Relaxed structures from a DFT study of WBr2 adsorbed on Si-terminated tetragonal WSi2(112)

They can include metastable forms and reference structures, such as a clean host or a free molecule. Learned potentials proposed many of the starting structures, and made any amorphous part.

A slab (Br2Si60W25), relaxed in rev-vdW-DF2 with the first 48 atoms held:
87
Lattice="12.8777 0 0 -3.2607 9.6582 0 0 0 25" pbc="T T F"
Si 3.079 3.092 6
Si 9.518 3.092 6
Si -0.154 6.311 6
Si 6.285 6.311 6
Si 3.051 9.531 6
Si 9.49 9.531 6
Si 5.51 2.3 6.67
Si 11.949 2.3 6.67
Si 2.276 5.519 6.67
Si 8.715 5.519 6.67
Si -0.957 8.739 6.67
Si 5.482 8.739 6.67
W 1.479 1.485 7.322
W 7.918 1.485 7.322
W 4.685 4.705 7.322
W 11.124 4.705 7.322
W 1.451 7.924 7.322
W 7.89 7.924 7.322
Si 3.887 0.671 7.973
Si 10.326 0.671 7.973
Si 0.654 3.89 7.973
Si 7.093 3.89 7.973
Si 3.86 7.109 7.973
Si 10.299 7.109 7.973
Si 3.085 3.098 8.643
Si 9.524 3.098 8.643
Si -0.148 6.317 8.643
Si 6.29 6.317 8.643
Si 3.057 9.537 8.643
Si 9.496 9.537 8.643
W 5.493 2.283 9.294
W 11.932 2.283 9.294
W 2.26 5.503 9.294
W 8.699 5.503 9.294
W -0.973 8.722 9.294
W 5.465 8.722 9.294
Si 1.462 1.468 9.946
Si 7.901 1.468 9.946
Si 4.668 4.688 9.946
Si 11.107 4.688 9.946
Si 1.435 7.907 9.946
Si 7.874 7.907 9.946
Si 3.893 0.676 10.616
Si 10.332 0.676 10.616
Si 0.66 3.896 10.616
Si 7.099 3.896 10.616
Si 3.866 7.115 10.616
Si 10.304 7.115 10.616
W 3.091 3.083 11.262
W 9.512 3.087 11.254
W -0.161 6.302 11.314
W 6.288 6.317 11.283
W 3.044 9.527 11.272
W 9.484 9.543 11.28
Si 5.5 2.297 11.873
Si 11.955 2.29 11.876
Si 2.275 5.501 11.877
Si 8.703 5.517 11.869
Si -0.985 8.742 11.883
Si 5.479 8.737 11.875
Si 11.113 4.674 12.581
Si 7.888 1.461 12.741
Si 1.446 7.909 12.717
Si 1.455 1.464 12.801
Si 4.657 4.677 12.791
Si 7.879 7.901 12.803
W 3.917 0.695 13.184
W 10.345 0.715 13.19
W 0.707 3.907 13.163
W 7.109 3.917 13.178
W 3.877 7.145 13.178
W 10.315 7.114 13.192
Si 3.074 3.078 13.885
Si 9.48 3.082 13.899
Si 6.265 6.298 13.895
Si 3.04 9.509 13.889
Si 9.499 9.505 13.899
Si -0.166 6.228 14.033
Si 5.64 2.288 14.376
Si 11.903 2.436 14.379
Si 8.789 5.475 14.44
Si 2.348 5.556 14.373
Si -0.771 8.652 14.352
Si 5.524 8.814 14.374
W 11.109 4.696 15.135
Br 9.043 5.39 16.827
Br -0.418 4.638 17.233

A slab (Br2Si60W25), relaxed in rev-vdW-DF2 with the first 48 atoms held:
87
Lattice="12.8777 0 0 -3.2607 9.6582 0 0 0 25" pbc="T T F"
Si 3.079 3.092 6
Si 9.518 3.092 6
Si -0.154 6.311 6
Si 6.285 6.311 6
Si 3.051 9.531 6
Si 9.49 9.531 6
Si 5.51 2.3 6.67
Si 11.949 2.3 6.67
Si 2.276 5.519 6.67
Si 8.715 5.519 6.67
Si -0.957 8.739 6.67
Si 5.482 8.739 6.67
W 1.479 1.485 7.322
W 7.918 1.485 7.322
W 4.685 4.705 7.322
W 11.124 4.705 7.322
W 1.451 7.924 7.322
W 7.89 7.924 7.322
Si 3.887 0.671 7.973
Si 10.326 0.671 7.973
Si 0.654 3.89 7.973
Si 7.093 3.89 7.973
Si 3.86 7.109 7.973
Si 10.299 7.109 7.973
Si 3.085 3.098 8.643
Si 9.524 3.098 8.643
Si -0.148 6.317 8.643
Si 6.29 6.317 8.643
Si 3.057 9.537 8.643
Si 9.496 9.537 8.643
W 5.493 2.283 9.294
W 11.932 2.283 9.294
W 2.26 5.503 9.294
W 8.699 5.503 9.294
W -0.973 8.722 9.294
W 5.465 8.722 9.294
Si 1.462 1.468 9.946
Si 7.901 1.468 9.946
Si 4.668 4.688 9.946
Si 11.107 4.688 9.946
Si 1.435 7.907 9.946
Si 7.874 7.907 9.946
Si 3.893 0.676 10.616
Si 10.332 0.676 10.616
Si 0.66 3.896 10.616
Si 7.099 3.896 10.616
Si 3.866 7.115 10.616
Si 10.304 7.115 10.616
W 3.072 3.107 11.272
W 9.511 3.088 11.271
W -0.161 6.303 11.254
W 6.296 6.3 11.259
W 3.045 9.523 11.313
W 9.495 9.534 11.289
Si 5.482 2.306 11.879
Si 11.936 2.301 11.874
Si 2.283 5.507 11.866
Si 8.705 5.522 11.874
Si -0.964 8.734 11.868
Si 5.482 8.715 11.879
Si 1.435 7.901 12.577
Si 7.91 1.469 12.71
Si 11.104 4.668 12.739
Si 1.469 1.457 12.769
Si 4.659 4.679 12.817
Si 7.862 7.886 12.8
W 3.898 0.702 13.181
W 10.337 0.703 13.18
W 0.677 3.914 13.183
W 7.122 3.915 13.182
W 3.905 7.121 13.176
W 10.326 7.14 13.188
Si 9.518 3.044 13.889
Si 3.072 3.057 13.893
Si -0.175 6.277 13.881
Si 6.284 6.284 13.883
Si 9.468 9.491 13.903
Si 2.996 9.444 14.036
Si -0.749 2.243 14.367
Si 5.691 2.226 14.351
Si 8.939 5.424 14.368
Si 2.269 5.603 14.414
Si -0.839 8.704 14.423
Si 5.547 8.765 14.364
W 1.402 7.847 15.072
Br 2.214 6.033 16.875
Br -0.414 8.638 16.885

A slab (Br2Si60W25), relaxed in rev-vdW-DF2 with the first 48 atoms held:
87
Lattice="12.8777 0 0 -3.2607 9.6582 0 0 0 25" pbc="T T F"
Si 3.079 3.092 6
Si 9.518 3.092 6
Si -0.154 6.311 6
Si 6.285 6.311 6
Si 3.051 9.531 6
Si 9.49 9.531 6
Si 5.51 2.3 6.67
Si 11.949 2.3 6.67
Si 2.276 5.519 6.67
Si 8.715 5.519 6.67
Si -0.957 8.739 6.67
Si 5.482 8.739 6.67
W 1.479 1.485 7.322
W 7.918 1.485 7.322
W 4.685 4.705 7.322
W 11.124 4.705 7.322
W 1.451 7.924 7.322
W 7.89 7.924 7.322
Si 3.887 0.671 7.973
Si 10.326 0.671 7.973
Si 0.654 3.89 7.973
Si 7.093 3.89 7.973
Si 3.86 7.109 7.973
Si 10.299 7.109 7.973
Si 3.085 3.098 8.643
Si 9.524 3.098 8.643
Si -0.148 6.317 8.643
Si 6.29 6.317 8.643
Si 3.057 9.537 8.643
Si 9.496 9.537 8.643
W 5.493 2.283 9.294
W 11.932 2.283 9.294
W 2.26 5.503 9.294
W 8.699 5.503 9.294
W -0.973 8.722 9.294
W 5.465 8.722 9.294
Si 1.462 1.468 9.946
Si 7.901 1.468 9.946
Si 4.668 4.688 9.946
Si 11.107 4.688 9.946
Si 1.435 7.907 9.946
Si 7.874 7.907 9.946
Si 3.893 0.676 10.616
Si 10.332 0.676 10.616
Si 0.66 3.896 10.616
Si 7.099 3.896 10.616
Si 3.866 7.115 10.616
Si 10.304 7.115 10.616
W 3.048 9.526 11.245
W 3.088 3.094 11.287
W 9.508 3.084 11.291
W -0.159 6.309 11.268
W 6.283 6.325 11.283
W 9.495 9.527 11.267
Si 5.502 2.296 11.885
Si 11.938 2.285 11.883
Si 2.277 5.513 11.875
Si 8.695 5.518 11.887
Si -0.965 8.741 11.874
Si 5.482 8.727 11.887
Si 7.89 1.457 12.568
Si 11.106 4.686 12.737
Si 1.426 7.89 12.736
Si 1.45 1.46 12.805
Si 4.68 4.674 12.793
Si 7.867 7.913 12.794
W 3.916 0.69 13.181
W 10.342 0.708 13.193
W 0.676 3.93 13.177
W 7.133 3.899 13.191
W 3.879 7.134 13.178
W 10.332 7.146 13.178
Si 3.069 3.08 13.899
Si -0.166 6.28 13.89
Si 6.297 6.286 13.903
Si 3.008 9.477 13.905
Si 9.477 9.527 13.892
Si 9.514 3.07 14.037
Si 5.628 2.225 14.404
Si 11.994 2.378 14.382
Si 8.902 5.482 14.38
Si 2.328 5.585 14.38
Si -0.786 8.691 14.376
Si 5.419 8.836 14.405
W 7.905 1.46 15.114
Br 6.705 0.224 17.031
Br 9.123 2.741 16.975
